Relaxed crystal structures

Li2CuPSe4 (I-4), relaxed in r2SCAN:
{"group": "I-4", "cell": {"a": 5.853, "c": 10.311}, "sites": [["P", "2a", 0, 0, 0], ["Li", "2b", 0, 0, 0.5], ["Cu", "2c", 0, 0.5, 0.25], ["Li", "2d", 0, 0.5, 0.75], ["Se", "8g", 0.2123, 0.2287, 0.1248]]}

LiCu5P2S8 (Pm), relaxed in r2SCAN:
{"group": "Pm", "cell": {"a": 6.052, "b": 7.368, "c": 6.272, "beta": 90.23}, "sites": [["P", "1a", 0, 0, 0.822], ["P", "1b", 0.4928, 0.5, 0.1779], ["Li", "1a", 0.4958, 0, 0.1491], ["Cu", "1b", -0.0025, 0.5, 0.8494], ["Cu", "2c", 0.0031, 0.2507, 0.325], ["Cu", "2c", 0.5076, 0.2569, 0.6793], ["S", "1a", 0.3406, 0, 0.7998], ["S", "1b", 0.8385, 0.5, 0.1801], ["S", "1a", 0.8948, 0, 0.1349], ["S", "1b", 0.3746, 0.5, 0.865], ["S", "2c", 0.3777, 0.2727, 0.3354], ["S", "2c", 0.8804, 0.2356, 0.6699]]}

Li2CuAsS4 (I-4), relaxed in r2SCAN:
{"group": "I-4", "cell": {"a": 5.552, "c": 10.162}, "sites": [["As", "2a", 0, 0, 0], ["Li", "2b", 0, 0, 0.5], ["Cu", "2c", 0, 0.5, 0.25], ["Li", "2d", 0, 0.5, 0.75], ["S", "8g", 0.2186, 0.2371, 0.1258]]}

Li4Cu2SbAsS8 (P-4), relaxed in r2SCAN:
{"group": "P-4", "cell": {"a": 5.57, "c": 10.443}, "sites": [["As", "1a", 0, 0, 0], ["Sb", "1d", 0.5, 0.5, 0.5], ["Li", "1b", 0, 0, 0.5], ["Li", "1c", 0.5, 0.5, 0], ["Cu", "2g", 0, 0.5, 0.2409], ["Li", "2g", 0, 0.5, 0.757], ["S", "4h", 0.2196, 0.2376, 0.1214], ["S", "4h", 0.7324, 0.752, 0.6348]]}

Li4Cu2SbAsS8 (P1), relaxed in r2SCAN:
{"group": "P1", "cell": {"a": 7.829, "b": 6.598, "c": 6.298, "alpha": 90.21, "beta": 90.19, "gamma": 89.98}, "sites": [["Sb", "1a", 0, 0.828, 0], ["As", "1a", 0.5, 0.1779, 0.4926], ["Li", "1a", 0.997, 0.1612, 0.4949], ["Li", "1a", 0.4976, 0.851, 0.9885], ["Cu", "1a", 0.2577, 0.324, 0], ["Cu", "1a", 0.7405, 0.6757, 0.5004], ["Li", "1a", 0.7468, 0.3295, 0.9958], ["Li", "1a", 0.2624, 0.672, 0.4943], ["S", "1a", 0.9914, 0.8071, 0.3757], ["S", "1a", 0.0097, 0.1685, 0.8855], ["S", "1a", 0.7519, 0.6705, 0.8624], ["S", "1a", 0.2459, 0.6529, 0.8812], ["S", "1a", 0.4915, 0.1891, 0.8429], ["S", "1a", 0.5126, 0.8627, 0.3784], ["S", "1a", 0.2697, 0.3229, 0.3608], ["S", "1a", 0.7271, 0.3458, 0.3845]]}

Li4Cu2SbAsS8 (Cm), relaxed in r2SCAN:
{"group": "Cm", "cell": {"a": 13.975, "b": 7.287, "c": 6.217, "beta": 91.21}, "sites": [["Sb", "2a", 0.175, 0, 0.37], ["As", "2a", 0.4947, 0, 0.5873], ["Cu", "2a", 0.6789, 0, 0.3378], ["Cu", "2a", 1.0053, 0, 0.7954], ["Li", "4b", 0.1035, 0.2715, -0.0093], ["Li", "2a", 0.3472, 0, -0.0134], ["Li", "2a", 0.8803, 0, 0.4318], ["S", "2a", 0.0229, 0, 0.1912], ["S", "4b", 0.2566, 0.2526, 0.2164], ["S", "2a", 0.1662, 0, 0.7442], ["S", "2a", 0.507, 0, 0.2386], ["S", "2a", 0.6409, 0, 0.7097], ["S", "4b", 0.4174, 0.2406, 0.7234]]}
